Relaxed structures: P63/mmc Ti(0001) on Fm-3m YN(100)

5 cells of Ti(0001) on 3 of YN(100), with [1-100] along [001]; the film is strained by +0.1% and −3.7% in the plane and +1.1% along its normal. The learned potential PET-MAD placed the film on the substrate, for up to three pairs of terminations. DFT then relaxed up to 6 Å on each side of the interface, with the rest of the substrate held and the rest of the film rigid, and the same atoms of each slab alone.

The interface (N30Ti25Y30), relaxed in r2SCAN+rVV10:
85
Lattice="3.4554 3.4554 0 -6.9108 3.4554 0 0 0 48" pbc="T T F"
Y -1.728 1.726 7.102
N -3.46 3.452 7.139
N -0.005 3.452 7.139
N 3.451 3.452 7.139
Y -5.183 5.181 7.102
Y -1.728 5.181 7.102
N -1.733 1.727 9.466
N 1.723 1.727 9.466
Y -6.907 3.456 9.483
Y -3.452 3.456 9.483
Y 0.003 3.456 9.483
N -1.733 5.182 9.466
N 0 0 11.936
Y -1.728 1.728 11.936
Y 1.728 1.728 11.936
N -3.455 3.455 11.936
N 0 3.455 11.936
Y -1.728 5.183 11.936
Y 0 0 14.38
N -1.728 1.728 14.38
N 1.728 1.728 14.38
Y -3.455 3.455 14.38
Y 0 3.455 14.38
N -1.728 5.183 14.38
N 0 0 16.823
Y -1.728 1.728 16.823
Y 1.728 1.728 16.823
N -3.455 3.455 16.823
N 0 3.455 16.823
Y -1.728 5.183 16.823
Y 0 0 19.266
N -1.728 1.728 19.266
N 1.728 1.728 19.266
Y -3.455 3.455 19.266
Y 0 3.455 19.266
N -1.728 5.183 19.266
N 0 0 21.71
Y -1.728 1.728 21.71
Y 1.728 1.728 21.71
N -3.455 3.455 21.71
N 0 3.455 21.71
Y -1.728 5.183 21.71
Y 0 0 24.153
N -1.728 1.728 24.153
N 1.728 1.728 24.153
Y -3.455 3.455 24.153
Y 0 3.455 24.153
N -1.728 5.183 24.153
Y -1.726 1.73 26.563
N -3.461 3.455 26.623
N 0 3.457 26.592
Y -5.176 5.171 26.577
Y -1.74 5.191 26.577
N -3.456 6.907 26.622
Y 0.013 3.469 28.885
Y -3.5 3.479 29.039
Y -3.434 6.868 29.036
N -1.721 1.734 29.119
N 1.67 1.772 29.066
N -1.685 5.126 29.067
Ti -1.677 1.78 31.112
Ti 1.406 1.968 31.079
Ti -1.494 4.856 31.077
Ti -3.769 3.572 32.07
Ti -3.327 6.61 32.072
Ti 0.224 3.674 33.274
Ti -4.777 5.07 33.979
Ti -1.842 5.59 33.984
Ti -0.62 1.012 34.068
Ti -2.441 2.837 34.059
Ti -2.066 1.393 36.27
Ti 0.698 2.085 36.27
Ti -4.139 3.467 36.27
Ti -1.375 4.158 36.27
Ti -3.448 6.231 36.27
Ti -0.513 0.881 38.647
Ti -2.586 2.955 38.647
Ti 0.178 3.646 38.647
Ti -4.659 5.028 38.647
Ti -1.895 5.719 38.647
Ti -2.09 1.379 40.843
Ti 0.674 2.07 40.843
Ti -4.163 3.452 40.843
Ti -1.399 4.144 40.843
Ti -3.472 6.217 40.843

The strained slab of P63/mmc Ti(0001) alone (Ti25), relaxed in r2SCAN+rVV10:
25
Lattice="3.4554 3.4554 0 -6.9108 3.4554 0 0 0 22.4" pbc="T T F"
Ti -2.112 1.351 6.613
Ti 0.652 2.042 6.611
Ti -4.186 3.424 6.61
Ti -1.422 4.116 6.61
Ti -3.494 6.188 6.608
Ti -0.569 0.83 8.801
Ti -2.643 2.906 8.801
Ti 0.119 3.595 8.801
Ti -4.715 4.979 8.8
Ti -1.952 5.67 8.802
Ti -2.098 1.363 11.202
Ti 0.666 2.054 11.202
Ti -4.171 3.436 11.202
Ti -1.407 4.127 11.202
Ti -3.48 6.201 11.202
Ti -0.545 0.851 13.579
Ti -2.618 2.924 13.579
Ti 0.146 3.615 13.579
Ti -4.691 4.998 13.579
Ti -1.927 5.689 13.579
Ti -2.122 1.349 15.775
Ti 0.642 2.04 15.775
Ti -4.195 3.422 15.775
Ti -1.431 4.113 15.775
Ti -3.504 6.186 15.775
